Relaxed surfaces of Ba2NaFe3O7 (P-421m)

Miller indices refer to the conventional cell with roughly a = 8.5 Å, c = 5.7 Å. A slab's termination, or an adsorbate's site, needn't be the most stable one. Unless it was free, the lattice is the bulk crystal's, which may come from another functional.

A (100) slab (16 Ba, 24 Fe, 8 Na and 56 O atoms), relaxed in r2SCAN+U:
104
Lattice="5.5671 0 0 0 16.9401 0 0 0 31.2324" pbc="T T F"
Na 2.724 0.995 7.424
Na 2.724 9.465 7.424
O 4.825 1.055 8.082
O 1.898 2.976 8.142
O 4.826 9.525 8.082
O 1.898 11.446 8.142
O 1.658 7.654 8.201
O 1.658 16.124 8.2
Ba 2.831 5.493 8.302
Ba 2.831 13.963 8.302
Fe 0.261 2.477 8.738
Fe 0.261 10.947 8.737
Fe 0.203 8.232 9.108
Fe 0.203 16.701 9.107
O 4.893 3.985 9.306
O 4.892 12.455 9.306
O 4.799 6.842 9.942
O 4.799 15.311 9.942
O 0.713 1.225 10.371
O 0.713 9.696 10.371
Fe 0.002 5.226 10.569
Fe 0.002 13.696 10.569
Ba 2.949 2.733 10.651
O 1.838 5.189 10.683
Ba 2.949 11.203 10.651
O 1.838 13.659 10.683
Ba 3.104 7.141 12.07
O 4.612 13.22 12.15
Ba 3.104 15.611 12.07
Fe 0.228 1.241 12.248
O 4.612 4.75 12.15
Fe 0.228 9.711 12.249
O 3.981 1.214 12.416
O 3.981 9.684 12.416
O 1.187 2.744 12.982
O 1.187 11.214 12.982
O 0.963 8.279 13.193
O 0.963 16.749 13.193
Na 2.819 4.25 13.391
Na 2.819 12.72 13.391
Fe 0.033 4.124 13.624
Fe 0.033 12.594 13.623
O 1.18 5.505 14.212
O 1.18 13.975 14.211
O 4.037 7.119 14.593
Fe 0.291 7.179 14.571
Fe 0.291 15.649 14.571
O 4.037 15.588 14.593
Ba 2.769 1.232 14.793
Ba 2.769 9.702 14.793
O 4.424 3.563 14.979
O 4.424 12.032 14.978
O 1.141 7.797 16.197
O 1.141 16.267 16.196
Ba 2.788 5.463 16.375
Ba 2.788 13.933 16.375
O 1.526 2.885 16.575
Fe 5.268 2.941 16.608
O 1.526 11.355 16.575
Fe 5.268 11.411 16.608
O 4.417 1.273 16.954
O 4.417 9.743 16.954
Fe 5.52 8.354 17.547
Fe 5.52 16.824 17.546
Na 2.748 0.025 17.79
Na 2.748 8.495 17.791
O 4.601 4.041 17.995
O 4.601 12.512 17.994
O 4.397 6.977 18.182
O 4.397 15.447 18.182
O 1.581 5.45 18.752
O 1.581 13.92 18.753
Fe 5.328 5.489 18.921
Fe 5.328 13.959 18.921
O 0.944 0.51 19.024
O 0.945 8.98 19.024
Ba 2.441 2.917 19.095
Ba 2.442 11.387 19.095
O 3.715 0.945 20.468
Ba 2.581 6.964 20.534
O 3.716 9.416 20.468
Ba 2.581 15.434 20.534
Fe 5.546 0.999 20.591
Fe 5.547 9.469 20.592
O 4.892 5.531 20.806
O 4.891 13.999 20.806
O 0.79 2.625 21.21
O 0.791 11.095 21.211
O 0.658 8.255 21.875
O 0.657 16.725 21.874
Fe 5.352 4.015 22.048
Fe 5.353 12.485 22.049
Fe 5.28 6.748 22.44
Fe 5.28 15.218 22.439
Ba 2.713 1.286 22.845
Ba 2.715 9.756 22.845
O 3.872 3.458 22.914
O 3.874 11.928 22.917
O 3.637 7.239 23.021
O 3.637 15.71 23.021
O 0.716 5.312 23.113
O 0.717 13.783 23.111
Na 2.821 5.257 23.747
Na 2.822 13.727 23.747
